Relaxed structures from a DFT study of the aqueous cleavage of the Si-O bond of Si(CH3)3-OSiH3 (a cluster model of a low-k organosilicate) by HF2⁻; 3 further explicit waters

They can include metastable forms and fragments. Learned potentials proposed many of the starting structures.

The reactants' complex (3 C, 2 F, 19 H, 4 O and 2 Si atoms, charge -1, singlet), relaxed in B3LYP-D4 in a continuum of water:
30
pbc="F F F"
C 2.548 -1.86 0.739
Si 1.383 -0.461 0.343
C 2.269 0.942 -0.499
C 0.444 0.105 1.843
O 0.228 -1.049 -0.753
Si 0.27 -2.142 -1.999
F -3.57 0.93 0.051
F -3.063 2.494 1.664
O -2.428 -1.484 0.487
O -1.393 1.263 -1.516
O -0.807 3.394 0.245
H 3.311 -1.522 1.461
H 3.075 -2.215 -0.162
H 2.011 -2.713 1.185
H 3.038 1.366 0.169
H 1.57 1.748 -0.769
H 2.77 0.595 -1.418
H 1.139 0.557 2.57
H -0.067 -0.737 2.336
H -0.31 0.862 1.578
H 1.457 -1.897 -2.854
H -0.969 -1.962 -2.788
H 0.33 -3.522 -1.461
H -3.315 1.765 0.929
H -2.886 -0.623 0.355
H -1.526 -1.321 0.158
H -0.843 0.489 -1.293
H -2.23 1.115 -1.018
H -0.883 2.682 -0.429
H -1.553 3.2 0.846

The products' complex (3 C, 2 F, 19 H, 4 O and 2 Si atoms, charge -1, singlet), relaxed in B3LYP-D4 in a continuum of water:
30
pbc="F F F"
C 1.125 -1.519 0.479
Si 1.853 0.089 -0.095
C 3.641 -0.064 -0.572
C 1.557 1.485 1.092
O -2.061 0.828 -0.083
Si -1.943 2.19 -0.998
F 1.048 0.479 -1.494
F -2.729 -1.36 -1.046
O -1.634 0.049 2.493
O -2.607 -2.427 1.386
O -0.73 -1.455 -2.752
H 0.041 -1.428 0.645
H 1.3 -2.319 -0.258
H 1.593 -1.822 1.431
H 4.244 -0.333 0.312
H 3.785 -0.848 -1.333
H 4.029 0.887 -0.972
H 1.932 2.438 0.686
H 0.487 1.599 1.32
H 2.09 1.284 2.037
H -0.923 3.074 -0.389
H -3.237 2.925 -1.032
H -1.561 1.869 -2.397
H -2.361 -0.057 -0.504
H -1.731 0.426 1.585
H -0.677 -0.003 2.635
H -2.259 -1.656 1.88
H -2.666 -2.092 0.456
H -1.491 -1.446 -2.114
H -0.115 -0.792 -2.398

An intermediate (3 C, 2 F, 19 H, 4 O and 2 Si atoms, charge -1, singlet), relaxed in B3LYP-D4 in a continuum of water:
30
pbc="F F F"
C -0.924 -0.667 0.823
Si 0.218 0.643 0.093
C 2.075 0.541 0.385
C -0.44 1.956 -1.082
O -0.059 1.739 1.618
Si 0.728 1.84 3.054
F -2.288 2.69 1.647
F 0.43 -0.482 -1.482
O -1.068 -3.905 -2.183
O 1.343 -2.936 -1.067
O -1.777 -1.224 -2.759
H -1.938 -0.247 0.935
H -0.582 -0.94 1.835
H -0.997 -1.584 0.222
H 2.602 0.032 -0.434
H 2.299 -0.007 1.316
H 2.502 1.552 0.492
H 0.241 2.065 -1.941
H -1.419 1.648 -1.486
H -0.56 2.941 -0.608
H -0.144 2.563 4.016
H 1.033 0.497 3.614
H 2.007 2.587 2.933
H -1.354 2.293 1.625
H -0.195 -3.689 -1.788
H -1.424 -3.022 -2.424
H 1.07 -1.999 -1.224
H 2.122 -3.069 -1.628
H -0.977 -0.89 -2.282
H -2.526 -0.926 -2.222
